Relaxed surfaces of PtNi2 (Immm)

Miller indices refer to the conventional cell with roughly a = 2.6 Å, b = 7.7 Å, c = 3.6 Å. A slab's termination, or an adsorbate's site, needn't be the most stable one. Unless it was free, the lattice is the bulk crystal's, which may come from another functional.

A (101) slab with O added as an adsorbate (Ni30OPt15, net moment 32.3 μB), relaxed in r2SCAN with the first 27 atoms held:
46
Lattice="-6.6865 3.8843 0 -6.6865 -3.8843 0 0 0 22.7585" pbc="T T F"
Ni -4.532 -2.56 5.909
Ni -6.761 -1.324 5.909
Ni -2.303 -1.324 5.909
Pt -8.942 0 5.851
Pt -4.485 0 5.851
Pt -0.027 0 5.851
Ni -6.761 1.324 5.909
Ni -2.303 1.324 5.909
Ni -4.532 2.56 5.909
Ni -6.074 -2.562 8.001
Ni -8.303 -1.322 8.001
Ni -3.845 -1.322 8.001
Pt -10.532 0 8
Pt -6.075 0 8
Pt -1.617 0 8
Ni -8.303 1.322 8.001
Ni -3.845 1.322 8.001
Ni -6.074 2.562 8.001
Ni -7.633 -2.554 10.129
Ni -9.862 -1.33 10.129
Ni -5.404 -1.33 10.129
Pt -12.091 0 10.129
Pt -7.633 0 10.129
Pt -3.175 0 10.129
Ni -9.862 1.33 10.129
Ni -5.404 1.33 10.129
Ni -7.633 2.554 10.129
Ni -2.498 -1.334 12.249
Pt -0.272 -0.002 12.25
Ni -4.721 -2.573 12.263
Ni -6.961 -1.325 12.253
Pt -9.198 0.005 12.263
Pt -4.726 -0.022 12.265
Ni -6.969 1.321 12.267
Ni -2.507 1.313 12.258
Ni -4.726 2.574 12.269
Ni -6.297 -2.56 14.343
Ni -8.475 -1.341 14.34
Ni -4.049 1.303 14.337
Ni -6.271 2.546 14.319
Ni -4.045 -1.267 14.39
Pt -6.315 -0.014 14.398
Pt -1.821 0.041 14.401
Ni -8.462 1.334 14.406
Pt -10.799 -0.097 14.478
O -9.925 1.438 15.516

A (101) slab with O added as an adsorbate (Ni30OPt15, net moment 32.6 μB), relaxed in r2SCAN with the first 27 atoms held:
46
Lattice="-6.6865 3.8843 0 -6.6865 -3.8843 0 0 0 22.7585" pbc="T T F"
Ni -4.532 -2.56 5.909
Ni -6.761 -1.324 5.909
Ni -2.303 -1.324 5.909
Pt -8.942 0 5.851
Pt -4.485 0 5.851
Pt -0.027 0 5.851
Ni -6.761 1.324 5.909
Ni -2.303 1.324 5.909
Ni -4.532 2.56 5.909
Ni -6.074 -2.562 8.001
Ni -8.303 -1.322 8.001
Ni -3.845 -1.322 8.001
Pt -10.532 0 8
Pt -6.075 0 8
Pt -1.617 0 8
Ni -8.303 1.322 8.001
Ni -3.845 1.322 8.001
Ni -6.074 2.562 8.001
Ni -7.633 -2.554 10.129
Ni -9.862 -1.33 10.129
Ni -5.404 -1.33 10.129
Pt -12.091 0 10.129
Pt -7.633 0 10.129
Pt -3.175 0 10.129
Ni -9.862 1.33 10.129
Ni -5.404 1.33 10.129
Ni -7.633 2.554 10.129
Ni -6.964 -1.32 12.24
Ni -2.497 -1.323 12.243
Ni -4.732 2.563 12.236
Ni -4.733 -2.558 12.255
Pt -9.184 0.008 12.266
Pt -4.728 -0.018 12.266
Pt -0.29 0.011 12.267
Ni -6.971 1.329 12.253
Ni -2.503 1.314 12.264
Ni -6.286 -2.551 14.336
Ni -8.513 -1.321 14.338
Ni -4.065 1.334 14.329
Ni -6.265 2.536 14.326
Ni -4.098 -1.316 14.433
Pt -10.818 -0.034 14.377
Pt -6.332 0.01 14.392
Ni -8.533 1.288 14.43
Pt -1.813 0.061 14.482
O -2.677 -1.442 15.591
